Relaxed structures from a DFT study of AlHMe2 adsorbed on bare Mo(110)

They can include metastable forms and reference structures, such as a clean host or a free molecule. Learned potentials proposed many of the starting structures, and made any amorphous part.

A slab (AlC2H7Mo64), relaxed in r2SCAN+rVV10 with the first 32 atoms held:
74
Lattice="10.8912 0 0 -3.6304 10.2683 0 0 0 28" pbc="T T F"
Mo 0.908 1.284 5
Mo 3.63 1.284 5
Mo 6.353 1.284 5
Mo 9.076 1.284 5
Mo 0 3.851 5
Mo 2.723 3.851 5
Mo 5.446 3.851 5
Mo 8.168 3.851 5
Mo -0.908 6.418 5
Mo 1.815 6.418 5
Mo 4.538 6.418 5
Mo 7.261 6.418 5
Mo -1.815 8.985 5
Mo 0.908 8.985 5
Mo 3.63 8.985 5
Mo 6.353 8.985 5
Mo 0 0 7.223
Mo 2.723 0 7.223
Mo 5.446 0 7.223
Mo 8.168 0 7.223
Mo -0.908 2.567 7.223
Mo 1.815 2.567 7.223
Mo 4.538 2.567 7.223
Mo 7.261 2.567 7.223
Mo -1.815 5.134 7.223
Mo 0.908 5.134 7.223
Mo 3.63 5.134 7.223
Mo 6.353 5.134 7.223
Mo -2.723 7.701 7.223
Mo 0 7.701 7.223
Mo 2.723 7.701 7.223
Mo 5.446 7.701 7.223
Mo 3.639 1.288 9.447
Mo 6.371 1.302 9.431
Mo 2.717 3.853 9.45
Mo 5.448 3.866 9.442
Mo -1.819 8.975 9.447
Mo 6.345 8.988 9.438
Mo 0.923 1.281 9.461
Mo 9.079 1.283 9.451
Mo 0.006 3.847 9.461
Mo 8.173 3.853 9.462
Mo -0.901 6.404 9.458
Mo 1.809 6.419 9.463
Mo 4.533 6.419 9.451
Mo 7.259 6.421 9.461
Mo 0.892 8.984 9.454
Mo 3.623 8.986 9.451
Mo 8.129 7.683 11.538
Mo 5.52 -0.001 11.635
Mo 10.847 0.007 11.584
Mo 1.833 2.542 11.628
Mo -0.899 2.564 11.591
Mo 4.53 2.601 11.561
Mo 7.265 2.57 11.589
Mo -1.806 5.126 11.595
Mo 0.904 5.125 11.596
Mo 3.615 5.135 11.601
Mo 6.339 5.109 11.578
Mo 0.028 7.714 11.639
Mo 2.738 7.686 11.6
Mo 5.43 7.701 11.587
Mo 4.566 10.257 11.594
Mo -0.954 10.203 11.662
H 1.927 10.113 13.45
H -0.451 7.939 13.618
Al 4.092 0.894 13.703
C -0.715 9.048 13.666
H -1.728 9.025 14.082
H -0.06 9.29 14.526
C 3.966 1.438 15.573
H 4.335 2.459 15.695
H 2.928 1.423 15.915
H 4.55 0.791 16.233

A slab (AlC2H7Mo64), relaxed in r2SCAN+rVV10 with the first 32 atoms held:
74
Lattice="10.8912 0 0 -3.6304 10.2683 0 0 0 28" pbc="T T F"
Mo 0.908 1.284 5
Mo 3.63 1.284 5
Mo 6.353 1.284 5
Mo 9.076 1.284 5
Mo 0 3.851 5
Mo 2.723 3.851 5
Mo 5.446 3.851 5
Mo 8.168 3.851 5
Mo -0.908 6.418 5
Mo 1.815 6.418 5
Mo 4.538 6.418 5
Mo 7.261 6.418 5
Mo -1.815 8.985 5
Mo 0.908 8.985 5
Mo 3.63 8.985 5
Mo 6.353 8.985 5
Mo 0 0 7.223
Mo 2.723 0 7.223
Mo 5.446 0 7.223
Mo 8.168 0 7.223
Mo -0.908 2.567 7.223
Mo 1.815 2.567 7.223
Mo 4.538 2.567 7.223
Mo 7.261 2.567 7.223
Mo -1.815 5.134 7.223
Mo 0.908 5.134 7.223
Mo 3.63 5.134 7.223
Mo 6.353 5.134 7.223
Mo -2.723 7.701 7.223
Mo 0 7.701 7.223
Mo 2.723 7.701 7.223
Mo 5.446 7.701 7.223
Mo 6.372 1.29 9.436
Mo 2.72 3.859 9.446
Mo -0.904 6.401 9.44
Mo 7.245 6.394 9.415
Mo 6.342 8.983 9.444
Mo 0.91 1.289 9.454
Mo 3.642 1.282 9.465
Mo 9.081 1.28 9.458
Mo 5.437 3.842 9.456
Mo 8.171 3.849 9.456
Mo -0.005 3.857 9.45
Mo 1.806 6.423 9.467
Mo 4.536 6.418 9.452
Mo -1.796 8.999 9.454
Mo 0.9 8.983 9.46
Mo 3.632 8.989 9.455
Mo 8.141 7.622 11.509
Mo 8.167 0.001 11.593
Mo 1.811 2.586 11.591
Mo 4.531 2.564 11.572
Mo 7.258 2.566 11.59
Mo 9.958 2.594 11.586
Mo -1.79 5.141 11.616
Mo 3.635 5.134 11.595
Mo 6.358 5.137 11.565
Mo 0.903 5.163 11.593
Mo 2.788 7.659 11.577
Mo 5.459 7.73 11.617
Mo 1.813 10.244 11.614
Mo 0.008 0.042 11.658
Mo 2.731 0.002 11.68
Mo 0.006 7.74 11.698
H 1.413 0.946 12.761
C 0.464 9.484 13.419
H 1.519 9.871 13.62
Al -2.411 8.793 13.694
H 0.531 8.414 13.758
H -0.09 9.99 14.22
C -2.192 9.021 15.62
H -2.043 10.068 15.893
H -1.346 8.445 16.004
H 7.802 8.671 16.137

The free adsorbate (AlC2H7), relaxed in r2SCAN+rVV10:
10
AlC2H7
Al 0.531 0.087 -0.469
H 1.701 0.322 -1.522
C 0.336 1.346 1.005
H 1.201 1.288 1.676
H -0.556 1.178 1.611
H 0.309 2.38 0.648
C -0.678 -1.425 -0.694
H -1.558 -1.112 -1.268
H -0.231 -2.255 -1.244
H -1.055 -1.808 0.257

A slab (AlC2H7Mo64), relaxed in rev-vdW-DF2 with the first 32 atoms held:
74
Lattice="10.9054 0 0 -3.6351 10.2817 0 0 0 28.0364" pbc="T T F"
Mo 0.909 1.286 5.007
Mo 3.635 1.286 5.007
Mo 6.361 1.286 5.007
Mo 9.088 1.286 5.007
Mo 0 3.856 5.007
Mo 2.727 3.856 5.007
Mo 5.453 3.856 5.007
Mo 8.179 3.856 5.007
Mo -0.909 6.426 5.007
Mo 1.817 6.426 5.007
Mo 4.544 6.426 5.007
Mo 7.27 6.426 5.007
Mo -1.817 8.997 5.007
Mo 0.909 8.997 5.007
Mo 3.635 8.997 5.007
Mo 6.361 8.997 5.007
Mo 0 0 7.232
Mo 2.727 0 7.232
Mo 5.453 0 7.232
Mo 8.179 0 7.232
Mo -0.909 2.57 7.232
Mo 1.817 2.57 7.232
Mo 4.544 2.57 7.232
Mo 7.27 2.57 7.232
Mo -1.817 5.141 7.232
Mo 0.909 5.141 7.232
Mo 3.635 5.141 7.232
Mo 6.361 5.141 7.232
Mo -2.727 7.711 7.232
Mo 0 7.711 7.232
Mo 2.727 7.711 7.232
Mo 5.453 7.711 7.232
Mo 6.376 1.301 9.446
Mo 5.458 3.877 9.444
Mo 6.353 8.998 9.45
Mo 0.927 1.28 9.475
Mo 3.642 1.288 9.453
Mo 9.09 1.285 9.463
Mo 0.008 3.849 9.473
Mo 2.72 3.859 9.459
Mo 8.183 3.856 9.473
Mo -0.901 6.411 9.469
Mo 1.811 6.427 9.472
Mo 4.538 6.427 9.461
Mo 7.269 6.43 9.47
Mo -1.82 8.987 9.46
Mo 0.891 8.997 9.464
Mo 3.624 9.001 9.464
Mo 10.862 0.006 11.596
Mo 1.84 2.54 11.644
Mo -0.9 2.565 11.606
Mo 4.54 2.615 11.56
Mo 7.274 2.572 11.606
Mo -1.81 5.129 11.606
Mo 0.906 5.129 11.611
Mo 3.617 5.143 11.614
Mo 6.348 5.117 11.589
Mo 2.736 7.695 11.612
Mo 5.434 7.712 11.6
Mo 8.137 7.695 11.551
Mo 4.566 10.274 11.607
Mo 0.031 7.71 11.656
Mo -0.947 10.203 11.685
Mo 1.876 10.28 11.66
H 1.905 10.168 13.487
H -0.526 7.826 13.621
C -0.746 8.956 13.634
Al 4.13 1.032 13.719
H -1.765 8.969 14.062
H -0.059 9.24 14.457
C 3.912 1.396 15.635
H 2.858 1.288 15.935
H 4.217 2.43 15.855
H 4.52 0.722 16.257

A slab (AlC2H7Mo64), relaxed in vdW-DF2 with the first 32 atoms held:
74
Lattice="11.1831 0 0 -3.7277 10.5435 0 0 0 28.7504" pbc="T T F"
Mo 0.932 1.318 5.134
Mo 3.727 1.318 5.134
Mo 6.523 1.318 5.134
Mo 9.319 1.318 5.134
Mo 0 3.954 5.134
Mo 2.796 3.954 5.134
Mo 5.592 3.954 5.134
Mo 8.387 3.954 5.134
Mo -0.932 6.59 5.134
Mo 1.864 6.59 5.134
Mo 4.66 6.59 5.134
Mo 7.456 6.59 5.134
Mo -1.864 9.226 5.134
Mo 0.932 9.226 5.134
Mo 3.727 9.226 5.134
Mo 6.523 9.226 5.134
Mo 0 0 7.417
Mo 2.796 0 7.417
Mo 5.592 0 7.417
Mo 8.387 0 7.417
Mo -0.932 2.636 7.417
Mo 1.864 2.636 7.417
Mo 4.66 2.636 7.417
Mo 7.456 2.636 7.417
Mo -1.864 5.272 7.417
Mo 0.932 5.272 7.417
Mo 3.727 5.272 7.417
Mo 6.523 5.272 7.417
Mo -2.796 7.907 7.417
Mo 0 7.907 7.417
Mo 2.796 7.907 7.417
Mo 5.592 7.907 7.417
Mo 0.948 1.308 9.718
Mo 3.742 1.303 9.726
Mo 6.53 1.33 9.694
Mo 9.322 1.317 9.705
Mo -0.001 3.952 9.71
Mo 2.795 3.955 9.707
Mo 5.592 3.97 9.693
Mo 8.387 3.952 9.713
Mo -0.927 6.585 9.713
Mo 1.87 6.585 9.707
Mo 4.659 6.591 9.705
Mo 7.462 6.595 9.716
Mo -1.871 9.226 9.71
Mo 0.914 9.231 9.714
Mo 3.714 9.233 9.713
Mo 6.516 9.225 9.702
Mo 8.4 0 11.898
Mo 11.151 -0.001 11.881
Mo -0.93 2.64 11.901
Mo 1.862 2.646 11.894
Mo 7.462 2.635 11.888
Mo 4.664 2.673 11.885
Mo 0.934 5.258 11.903
Mo 3.724 5.271 11.905
Mo 6.514 5.264 11.892
Mo 9.316 5.263 11.905
Mo -0.002 7.877 11.868
Mo 2.803 7.888 11.897
Mo 5.587 7.903 11.893
Mo 8.377 7.893 11.881
Mo -0.963 10.535 12.015
Mo 1.903 10.525 11.99
H 1.913 10.399 13.85
Al 4.319 0.974 14.221
H -1.779 9.835 14.189
C -1.033 10.401 14.765
H 2.119 0.554 15.383
H -0.561 9.65 15.412
H 5.794 2.691 15.52
C 4.847 2.18 15.707
H 4.084 2.942 15.891
H 4.957 1.593 16.626

A slab (AlC2H7Mo64), relaxed in rev-vdW-DF2 with the first 32 atoms held:
74
Lattice="10.9054 0 0 -3.6351 10.2817 0 0 0 28.0364" pbc="T T F"
Mo 0.909 1.286 5.007
Mo 3.635 1.286 5.007
Mo 6.361 1.286 5.007
Mo 9.088 1.286 5.007
Mo 0 3.856 5.007
Mo 2.727 3.856 5.007
Mo 5.453 3.856 5.007
Mo 8.179 3.856 5.007
Mo -0.909 6.426 5.007
Mo 1.817 6.426 5.007
Mo 4.544 6.426 5.007
Mo 7.27 6.426 5.007
Mo -1.817 8.997 5.007
Mo 0.909 8.997 5.007
Mo 3.635 8.997 5.007
Mo 6.361 8.997 5.007
Mo 0 0 7.232
Mo 2.727 0 7.232
Mo 5.453 0 7.232
Mo 8.179 0 7.232
Mo -0.909 2.57 7.232
Mo 1.817 2.57 7.232
Mo 4.544 2.57 7.232
Mo 7.27 2.57 7.232
Mo -1.817 5.141 7.232
Mo 0.909 5.141 7.232
Mo 3.635 5.141 7.232
Mo 6.361 5.141 7.232
Mo -2.727 7.711 7.232
Mo 0 7.711 7.232
Mo 2.727 7.711 7.232
Mo 5.453 7.711 7.232
Mo 3.624 1.276 9.435
Mo 5.458 3.855 9.446
Mo 7.28 6.435 9.436
Mo 0.902 1.286 9.47
Mo 6.371 1.279 9.462
Mo 9.081 1.304 9.465
Mo -0.005 3.855 9.465
Mo 2.719 3.857 9.462
Mo 8.188 3.853 9.461
Mo -0.905 6.423 9.466
Mo 1.812 6.416 9.467
Mo 4.535 6.441 9.471
Mo -1.819 8.995 9.459
Mo 0.911 8.989 9.472
Mo 3.632 8.998 9.463
Mo 6.351 9.006 9.477
Mo 2.721 0.018 11.596
Mo 5.401 0.037 11.601
Mo 4.525 2.544 11.591
Mo 1.813 2.59 11.608
Mo 9.987 2.573 11.6
Mo -1.81 5.137 11.609
Mo 0.907 5.165 11.624
Mo 6.386 5.171 11.585
Mo -0.011 7.742 11.602
Mo 5.484 7.688 11.633
Mo 8.167 7.714 11.589
Mo -3.626 10.278 11.594
Mo 4.493 10.266 11.64
Mo 7.247 2.562 11.659
Mo 3.679 5.091 11.655
Mo 2.73 7.754 11.674
H 2.369 6.051 12.719
C 4.275 8.581 13.362
Al 5.451 3.868 13.691
H 3.304 8.215 13.795
H 4.372 9.634 13.758
H 5.065 8.002 13.903
C 5.421 3.876 15.658
H 5.053 2.913 16.044
H 4.757 4.67 16.033
H 6.429 4.049 16.065

A slab (AlC2H7Mo64), relaxed in vdW-DF2 with the first 32 atoms held:
74
Lattice="11.1831 0 0 -3.7277 10.5435 0 0 0 28.7504" pbc="T T F"
Mo 0.932 1.318 5.134
Mo 3.727 1.318 5.134
Mo 6.523 1.318 5.134
Mo 9.319 1.318 5.134
Mo 0 3.954 5.134
Mo 2.796 3.954 5.134
Mo 5.592 3.954 5.134
Mo 8.387 3.954 5.134
Mo -0.932 6.59 5.134
Mo 1.864 6.59 5.134
Mo 4.66 6.59 5.134
Mo 7.456 6.59 5.134
Mo -1.864 9.226 5.134
Mo 0.932 9.226 5.134
Mo 3.727 9.226 5.134
Mo 6.523 9.226 5.134
Mo 0 0 7.417
Mo 2.796 0 7.417
Mo 5.592 0 7.417
Mo 8.387 0 7.417
Mo -0.932 2.636 7.417
Mo 1.864 2.636 7.417
Mo 4.66 2.636 7.417
Mo 7.456 2.636 7.417
Mo -1.864 5.272 7.417
Mo 0.932 5.272 7.417
Mo 3.727 5.272 7.417
Mo 6.523 5.272 7.417
Mo -2.796 7.907 7.417
Mo 0 7.907 7.417
Mo 2.796 7.907 7.417
Mo 5.592 7.907 7.417
Mo 0.925 1.318 9.713
Mo 3.715 1.308 9.677
Mo 6.532 1.312 9.705
Mo 9.308 1.335 9.715
Mo -0.006 3.953 9.708
Mo 2.79 3.955 9.708
Mo 5.598 3.952 9.693
Mo 8.396 3.954 9.706
Mo -0.927 6.586 9.711
Mo 1.862 6.58 9.717
Mo 4.654 6.605 9.717
Mo 7.464 6.603 9.677
Mo -1.865 9.224 9.701
Mo 0.933 9.217 9.713
Mo 3.726 9.226 9.714
Mo 6.513 9.234 9.721
Mo 0.014 0.002 11.884
Mo 2.794 0.018 11.892
Mo 5.545 0.029 11.891
Mo 4.639 2.609 11.9
Mo 10.241 2.645 11.898
Mo 1.855 2.655 11.9
Mo -1.851 5.267 11.902
Mo 0.93 5.292 11.927
Mo 6.542 5.311 11.889
Mo -0.016 7.942 11.895
Mo 5.618 7.891 11.935
Mo 8.369 7.911 11.881
Mo 4.605 10.539 11.939
Mo 7.432 2.624 11.96
Mo 3.781 5.206 11.956
Mo 2.791 7.95 11.969
H 2.442 6.176 13.01
C 4.44 8.764 13.793
Al 5.618 3.956 14.011
H 3.473 8.402 14.191
H 4.525 9.81 14.155
H 5.215 8.201 14.34
C 5.579 3.962 15.993
H 4.951 3.15 16.371
H 6.585 3.834 16.405
H 5.176 4.906 16.371
